Relaxed surfaces of Ag2Te2S (C2/m)

Miller indices refer to the conventional cell with roughly a = 17.6 Å, b = 4.3 Å, c = 7.3 Å, beta = 91.0°. A slab's termination, or an adsorbate's site, needn't be the most stable one. Unless it was free, the lattice is the bulk crystal's, which may come from another functional.

A (001) slab with O added as an adsorbate (Ag16OS8Te16), relaxed in r2SCAN with the first 20 atoms held:
41
Lattice="8.6006 0 0 2.1501 8.7719 0 0 0 28.2512" pbc="T T F"
S 4.304 6.331 6.033
S 8.604 6.331 6.033
Ag 2.154 7.379 6.619
Ag 6.454 7.379 6.619
Te 4.306 4.681 7.786
Te 8.606 4.681 7.786
Te 4.304 0.971 8.062
Te 8.604 0.971 8.062
Ag 2.155 2.8 8.244
Ag 6.455 2.8 8.244
Te 2.155 7.924 10.186
Te 6.456 7.924 10.186
Ag 4.302 5.985 10.505
Ag 8.603 5.985 10.505
Te 2.15 4.063 10.835
Te 6.451 4.063 10.835
Ag 4.312 1.242 11.979
Ag 8.613 1.242 11.979
S 2.161 2.364 12.571
S 6.462 2.364 12.571
S 4.315 6.646 13.164
S 8.62 6.626 13.157
Ag 2.161 7.764 13.739
Ag 6.472 7.755 13.747
Te 4.294 4.968 14.927
Te 8.669 4.959 14.929
Ag 6.486 3.081 15.226
Ag 2.191 2.983 15.346
Te 4.362 1.096 15.502
Te 8.618 1.077 15.519
Ag 4.324 6.236 17.494
Ag 8.642 6.276 17.47
Te 2.195 8.106 17.687
Te 6.468 8.137 17.681
Te 6.494 4.4 17.941
Te 2.178 4.292 18.077
Ag 8.472 1.636 19.15
Ag 4.506 1.669 19.152
S 2.188 2.479 19.821
S 6.499 2.909 19.846
O 2.206 2.966 21.224

A (001) slab with O added as an adsorbate (Ag16OS8Te16), relaxed in r2SCAN with the first 20 atoms held:
41
Lattice="8.6006 0 0 2.1501 8.7719 0 0 0 28.2512" pbc="T T F"
S 4.304 6.331 6.033
S 8.604 6.331 6.033
Ag 2.154 7.379 6.619
Ag 6.454 7.379 6.619
Te 4.306 4.681 7.786
Te 8.606 4.681 7.786
Te 4.304 0.971 8.062
Te 8.604 0.971 8.062
Ag 2.155 2.8 8.244
Ag 6.455 2.8 8.244
Te 2.155 7.924 10.186
Te 6.456 7.924 10.186
Ag 4.302 5.985 10.505
Ag 8.603 5.985 10.505
Te 2.15 4.063 10.835
Te 6.451 4.063 10.835
Ag 4.312 1.242 11.979
Ag 8.613 1.242 11.979
S 2.161 2.364 12.571
S 6.462 2.364 12.571
S 4.335 6.642 13.167
S 8.615 6.626 13.172
Ag 2.178 7.749 13.72
Ag 6.476 7.784 13.78
Te 8.614 4.93 14.923
Te 4.292 4.984 14.951
Ag 6.442 3.055 15.188
Ag 2.155 3.026 15.354
Te 4.295 1.138 15.524
Te 8.587 1.063 15.498
Ag 8.59 6.399 17.343
Ag 4.368 6.173 17.557
Te 2.178 8.037 17.627
Te 6.438 8.238 17.738
Te 6.614 4.452 17.933
Te 2.256 4.22 18.111
Ag 7.993 1.403 19.161
Ag 4.989 1.642 19.184
O 1.673 1.495 19.891
S 2.689 2.618 19.907
S 6.65 3.213 20.041

A (001) slab with OH added as an adsorbate (Ag16HOS8Te16), relaxed in r2SCAN with the first 20 atoms held:
42
Lattice="8.6006 0 0 2.1501 8.7719 0 0 0 28.2512" pbc="T T F"
S 4.304 6.331 6.033
S 8.604 6.331 6.033
Ag 2.154 7.379 6.619
Ag 6.454 7.379 6.619
Te 4.306 4.681 7.786
Te 8.606 4.681 7.786
Te 4.304 0.971 8.062
Te 8.604 0.971 8.062
Ag 2.155 2.8 8.244
Ag 6.455 2.8 8.244
Te 2.155 7.924 10.186
Te 6.456 7.924 10.186
Ag 4.302 5.985 10.505
Ag 8.603 5.985 10.505
Te 2.15 4.063 10.835
Te 6.451 4.063 10.835
Ag 4.312 1.242 11.979
Ag 8.613 1.242 11.979
S 2.161 2.364 12.571
S 6.462 2.364 12.571
S 4.299 6.69 13.232
S 8.658 6.674 13.233
Ag 2.171 7.849 13.836
Ag 6.481 7.798 13.799
Ag 2.213 3.181 15.033
Te 4.36 5.026 15.012
Te 8.635 4.998 15.005
Ag 6.499 3.056 15.301
Te 4.313 1.202 15.541
Te 8.69 1.18 15.596
Ag 8.6 6.496 17.389
Ag 4.351 6.395 17.516
Te 6.465 8.256 17.736
Te 2.194 8.222 17.775
Te 6.502 4.483 18.029
Te 2.154 4.749 18.628
Ag 4.438 1.777 19.237
Ag 8.573 1.753 19.26
S 2.204 2.696 19.81
S 6.507 2.915 19.873
O 2.161 5.973 20.194
H 9.905 5.904 20.636

A (001) slab with OH added as an adsorbate (Ag16HOS8Te16), relaxed in r2SCAN with the first 20 atoms held:
42
Lattice="8.6006 0 0 2.1501 8.7719 0 0 0 28.2512" pbc="T T F"
S 4.304 6.331 6.033
S 8.604 6.331 6.033
Ag 2.154 7.379 6.619
Ag 6.454 7.379 6.619
Te 4.306 4.681 7.786
Te 8.606 4.681 7.786
Te 4.304 0.971 8.062
Te 8.604 0.971 8.062
Ag 2.155 2.8 8.244
Ag 6.455 2.8 8.244
Te 2.155 7.924 10.186
Te 6.456 7.924 10.186
Ag 4.302 5.985 10.505
Ag 8.603 5.985 10.505
Te 2.15 4.063 10.835
Te 6.451 4.063 10.835
Ag 4.312 1.242 11.979
Ag 8.613 1.242 11.979
S 2.161 2.364 12.571
S 6.462 2.364 12.571
S 4.24 6.706 13.148
S 8.666 6.627 13.187
Ag 6.469 7.661 13.589
Ag 2.13 7.864 13.886
Te 4.3 4.917 14.826
Te 8.706 4.914 14.919
Te 4.424 1.02 15.346
Ag 2.246 2.925 15.26
Ag 6.482 3.133 15.461
Te 8.597 1.221 15.613
Ag 4.069 6.773 16.805
Ag 8.883 6.524 17.134
Te 6.485 7.992 17.433
Te 2.766 4.076 17.911
Te 2.142 8.39 17.869
Te 5.952 4.275 18.197
O 8.026 4.725 18.506
Ag 4.152 1.232 19.168
Ag 8.522 2.05 19.356
H 8.117 4.956 19.44
S 6.171 2.564 19.849
S 2.228 2.664 19.798
